Relaxed point defects in Ba3PbO5 (P4/ncc)

Each is one defect in a periodic cell, named by the atoms that it adds and removes. Nearby atoms may have rearranged, and its site needn't be the most stable one. Unless it was free, the lattice is the bulk crystal's, which may come from another functional.

One O vacancy (Ba24O39Pb8), relaxed in r2SCAN+rVV10:
71
Lattice="7.4155 7.4155 0 -7.4155 7.4155 0 0 14.8311 12.5479" pbc="T T T"
Pb 1.856 12.91 0.019
O 1.057 4.066 1.194
O -4.79 6.865 1.345
O 2.597 6.853 1.325
O 6.842 8.432 1.316
O -0.499 8.563 1.322
O -3.309 9.973 1.285
O 4.166 10.022 1.321
O 1.096 11.505 1.306
O -1.776 5.575 2.458
O -1.906 12.9 2.502
Ba 4.257 7.835 3.018
Ba 0.497 7.018 3.114
Ba -3.155 7.813 3.073
Ba -0.561 10.775 3.126
Ba 6.947 10.753 3.13
Ba -4.291 11.465 3.088
Ba 3.227 11.521 3.197
Ba 0.524 14.445 3.166
O 1.876 16.6 3.761
O 2.127 9.053 3.88
O 0.835 19.639 4.84
O -0.998 8.117 4.895
O 0.759 12.179 4.884
O -2.66 10.803 4.974
O 3.521 13.713 4.983
O -1.22 15.247 4.957
O -2.447 18.213 4.951
Pb -5.114 13.223 6.123
Pb -1.965 16.691 6.23
Pb 5.416 16.733 6.233
Pb 2.068 13.067 6.255
Ba 1.765 16.901 6.319
Ba -1.467 20.447 6.255
Ba 1.655 9.329 6.352
Ba -1.527 12.923 6.413
O 0.99 14.356 7.461
O 4.069 15.93 7.543
O -3.396 15.981 7.512
O 0.925 21.67 7.454
O -0.704 10.217 7.586
O -0.615 17.482 7.589
O 2.581 19.12 7.611
O 2.542 11.644 7.657
O -1.888 20.431 8.795
O -1.825 13.113 8.853
Ba 0.481 19.103 9.297
Ba -0.475 22.741 9.339
Ba 3.23 14.359 9.389
Ba -0.442 15.367 9.405
Ba -3.212 18.096 9.351
Ba 4.143 18.099 9.362
Ba -6.939 19.034 9.443
Ba 3.202 21.794 9.352
O 1.766 24.123 9.95
O 1.856 16.703 9.957
O -1.028 18.093 11.195
O -4.191 19.583 11.222
O 3.259 19.675 11.192
O 0.504 21.244 11.218
O -2.641 22.766 11.206
O 4.715 22.839 11.198
O -6.868 21.247 11.259
O -1.099 25.568 11.257
Ba 1.825 16.588 12.487
Pb -1.85 16.762 12.522
Pb 1.833 20.338 12.506
Ba -1.846 20.43 12.461
Ba 5.546 20.488 12.468
Ba 1.859 24.042 12.487
Pb -1.865 24.15 12.524
